Relaxed structures: P-3m1 HfSe2(0001) on P41212 TeO2(110)

4 cells of HfSe2(0001) on 1 of TeO2(110), with [1-100] along [1-10]; the film is strained by +3.9% and +1.2% in the plane and −1.6% along its normal. The learned potential PET-MAD placed the film on the substrate, for up to three pairs of terminations. DFT then relaxed up to 6 Å on each side of the interface, with the rest of the substrate held and the rest of the film rigid, and the same atoms of each slab alone.

The interface (16 Hf, 48 O, 32 Se and 24 Te atoms), relaxed in r2SCAN+rVV10:
120
Lattice="6.7541 0 0 0 7.6001 0 0 0 60.48" pbc="T T F"
O 4.801 0.999 7.873
Te 0.072 0.448 8.336
Te 3.284 1.982 8.341
O 2.216 0.449 8.605
O 0.128 1.951 9.449
O 6.411 6.646 9.474
O 3.731 2.397 10.152
O 2.911 5.323 10.215
O 5.436 4.394 10.96
O 1.33 3.455 11.302
Te 3.364 4.003 11.378
Te 6.614 5.776 11.47
Te 0.114 2.041 11.576
O 1.271 0.549 11.745
Te 3.362 7.571 11.666
O 5.359 7.1 12.027
O 3.705 1.386 12.891
O 2.868 6.176 12.875
O 6.356 5.154 13.51
O 0.426 2.323 13.651
O 4.713 3.311 14.516
O 2.041 4.289 14.516
Te 0 3.8 14.769
Te 3.531 1.9 14.924
Te 3.223 5.7 14.924
Te 0 0 15.078
O 4.713 0.489 15.331
O 2.041 7.111 15.331
O 0.407 1.411 16.26
O 6.347 6.189 16.26
O 3.784 2.389 16.965
O 2.97 5.211 16.965
O 1.336 3.311 17.893
O 5.418 4.289 17.893
Te 3.377 3.8 18.146
Te 0.154 1.9 18.301
Te 6.6 5.7 18.301
Te 3.377 0 18.455
O 1.336 0.489 18.708
O 5.418 7.111 18.708
O 3.784 1.411 19.637
O 2.97 6.189 19.637
O 0.407 2.389 20.342
O 6.347 5.211 20.342
O 4.713 3.311 21.27
O 2.041 4.289 21.27
Te 0 3.8 21.524
Te 3.531 1.9 21.678
Te 3.223 5.7 21.678
Te 0 0 21.832
O 4.713 0.489 22.085
O 2.041 7.111 22.085
O 6.315 6.133 22.947
O 0.394 1.359 23.082
O 3.869 2.366 23.733
O 3.042 5.169 23.708
O 1.387 3.291 24.633
O 5.491 4.337 24.845
Te 3.397 3.767 24.924
Te 6.651 5.821 24.998
Te 0.142 1.948 25.125
Te 3.403 0.191 25.231
O 5.425 7.209 25.329
O 1.322 0.569 25.614
O 3.829 1.469 26.43
O 3.03 6.169 26.425
O 0.261 2.723 27.147
O 6.745 5.686 27.115
O 4.61 4.243 27.869
Te 6.698 4.191 28.217
Te 3.456 5.679 28.206
O 2.032 4.55 28.561
Se 4.384 0.55 31.306
Se 1.002 2.442 31.312
Se 4.379 4.346 31.334
Se 0.99 6.255 31.315
Hf 2.141 0.551 32.826
Hf 5.521 2.439 32.834
Hf 2.12 4.346 32.824
Hf 5.507 6.257 32.843
Se 3.269 2.449 34.342
Se 6.647 4.348 34.348
Se 3.262 6.249 34.346
Se 6.65 0.55 34.355
Se 4.418 0.546 37.445
Se 1.041 2.446 37.445
Se 4.418 4.346 37.445
Se 1.041 6.246 37.445
Hf 2.181 0.548 38.957
Hf 5.558 2.448 38.957
Hf 2.181 4.348 38.957
Hf 5.558 6.248 38.957
Se 6.693 0.549 40.469
Se 3.316 2.449 40.469
Se 6.693 4.349 40.469
Se 3.316 6.249 40.469
Se 4.418 0.546 43.533
Se 1.041 2.446 43.533
Se 4.418 4.346 43.533
Se 1.041 6.246 43.533
Hf 2.181 0.548 45.045
Hf 5.558 2.448 45.045
Hf 2.181 4.348 45.045
Hf 5.558 6.248 45.045
Se 6.693 0.549 46.557
Se 3.316 2.449 46.557
Se 6.693 4.349 46.557
Se 3.316 6.249 46.557
Se 4.443 0.549 49.65
Se 1.066 2.449 49.65
Se 4.443 4.349 49.65
Se 1.066 6.249 49.65
Hf 2.207 0.544 51.158
Hf 5.584 2.444 51.158
Hf 2.207 4.344 51.158
Hf 5.584 6.244 51.158
Se 6.724 0.55 52.667
Se 3.347 2.45 52.667
Se 6.724 4.35 52.667
Se 3.347 6.25 52.667

The strained slab of P-3m1 HfSe2(0001) alone (16 Hf and 32 Se atoms), relaxed in r2SCAN+rVV10:
48
Lattice="6.7541 0 0 0 7.6001 0 0 0 34.56" pbc="T T F"
Se 4.372 0.543 6.594
Se 0.995 2.443 6.594
Se 4.372 4.343 6.594
Se 0.995 6.243 6.594
Hf 2.13 0.543 8.111
Hf 5.507 2.443 8.111
Hf 2.13 4.343 8.111
Hf 5.507 6.243 8.111
Se 6.641 0.543 9.628
Se 3.264 2.443 9.628
Se 6.641 4.343 9.628
Se 3.264 6.243 9.628
Se 4.402 0.538 12.727
Se 1.025 2.438 12.727
Se 4.402 4.338 12.727
Se 1.025 6.238 12.727
Hf 2.165 0.54 14.239
Hf 5.542 2.44 14.239
Hf 2.165 4.34 14.239
Hf 5.542 6.24 14.239
Se 6.677 0.541 15.751
Se 3.3 2.441 15.751
Se 6.677 4.341 15.751
Se 3.3 6.241 15.751
Se 4.402 0.538 18.815
Se 1.025 2.438 18.815
Se 4.402 4.338 18.815
Se 1.025 6.238 18.815
Hf 2.165 0.54 20.328
Hf 5.542 2.44 20.328
Hf 2.165 4.34 20.328
Hf 5.542 6.24 20.328
Se 6.677 0.541 21.839
Se 3.3 2.441 21.839
Se 6.677 4.341 21.839
Se 3.3 6.241 21.839
Se 4.427 0.541 24.932
Se 1.05 2.441 24.932
Se 4.427 4.341 24.932
Se 1.05 6.241 24.932
Hf 2.191 0.536 26.44
Hf 5.568 2.436 26.44
Hf 2.191 4.336 26.44
Hf 5.568 6.236 26.44
Se 6.708 0.542 27.949
Se 3.331 2.442 27.949
Se 6.708 4.342 27.949
Se 3.331 6.242 27.949

The interface (16 Hf, 48 O, 32 Se and 24 Te atoms), relaxed in r2SCAN+rVV10:
120
Lattice="6.7541 0 0 0 7.6001 0 0 0 60.48" pbc="T T F"
O 5.139 2.938 7.683
Te 3.637 2.231 8.38
Te 6.246 7.58 8.489
O 4.346 0.399 8.686
O 0.322 1.213 9.606
O 6.204 6.059 9.556
O 3.799 2.478 10.288
O 2.92 5.314 10.392
O 1.272 3.252 11.161
O 5.357 4.215 11.414
Te 3.271 3.938 11.54
Te 6.542 5.653 11.637
Te 0.089 1.886 11.679
Te 3.306 7.555 11.809
O 5.351 7.076 12.038
O 1.258 0.441 12.11
O 3.745 1.356 13.029
O 2.918 6.146 13.027
O 0.411 2.395 13.694
O 6.377 5.246 13.736
O 4.713 3.311 14.65
O 2.041 4.289 14.65
Te 0 3.8 14.903
Te 3.531 1.9 15.058
Te 3.223 5.7 15.058
Te 0 0 15.212
O 4.713 0.489 15.465
O 2.041 7.111 15.465
O 0.407 1.411 16.393
O 6.347 6.189 16.393
O 3.784 2.389 17.099
O 2.97 5.211 17.099
O 1.336 3.311 18.027
O 5.418 4.289 18.027
Te 3.377 3.8 18.28
Te 0.154 1.9 18.435
Te 6.6 5.7 18.435
Te 3.377 0 18.589
O 1.336 0.489 18.842
O 5.418 7.111 18.842
O 3.784 1.411 19.771
O 2.97 6.189 19.771
O 0.407 2.389 20.476
O 6.347 5.211 20.476
O 4.713 3.311 21.405
O 2.041 4.289 21.405
Te 0 3.8 21.658
Te 3.531 1.9 21.812
Te 3.223 5.7 21.812
Te 0 0 21.966
O 4.713 0.489 22.219
O 2.041 7.111 22.219
O 0.373 1.433 23.147
O 6.346 6.196 23.168
O 3.782 2.332 23.846
O 2.953 5.143 23.841
O 5.453 4.244 24.675
O 1.367 3.261 24.916
Te 3.431 3.757 25.041
Te 0.176 1.834 25.244
Te 6.61 5.667 25.159
Te 3.436 0.141 25.328
O 1.353 0.402 25.486
O 5.424 7.02 25.681
O 3.784 1.471 26.506
O 2.905 6.253 26.552
O 6.289 4.914 27.203
O 0.398 2.207 27.35
O 2.371 4.066 27.951
Te 0.456 3.776 28.333
Te 3.037 5.839 28.403
O 1.443 6.348 29.079
Se 2.669 0.272 31.573
Se 6.023 2.158 31.565
Se 2.662 4.06 31.575
Se 6.03 5.96 31.552
Hf 0.424 0.26 33.061
Hf 3.793 2.156 33.101
Hf 0.401 4.07 33.083
Hf 3.798 5.976 33.089
Se 4.943 0.261 34.604
Se 1.541 2.164 34.591
Se 4.927 4.067 34.606
Se 1.545 5.963 34.592
Se 2.699 0.261 37.696
Se 6.076 2.161 37.696
Se 2.699 4.061 37.696
Se 6.076 5.961 37.696
Hf 0.463 0.264 39.209
Hf 3.839 2.164 39.209
Hf 0.463 4.064 39.209
Hf 3.839 5.964 39.209
Se 4.975 0.264 40.72
Se 1.597 2.164 40.72
Se 4.975 4.064 40.72
Se 1.597 5.964 40.72
Se 2.699 0.261 43.785
Se 6.076 2.161 43.785
Se 2.699 4.061 43.785
Se 6.076 5.961 43.785
Hf 0.463 0.264 45.297
Hf 3.839 2.164 45.297
Hf 0.463 4.064 45.297
Hf 3.839 5.964 45.297
Se 4.975 0.264 46.809
Se 1.597 2.164 46.809
Se 4.975 4.064 46.809
Se 1.597 5.964 46.809
Se 2.724 0.264 49.901
Se 6.102 2.164 49.901
Se 2.724 4.064 49.901
Se 6.102 5.964 49.901
Hf 0.488 0.259 51.41
Hf 3.865 2.159 51.41
Hf 0.488 4.059 51.41
Hf 3.865 5.959 51.41
Se 5.006 0.265 52.919
Se 1.629 2.165 52.919
Se 5.006 4.065 52.919
Se 1.629 5.965 52.919
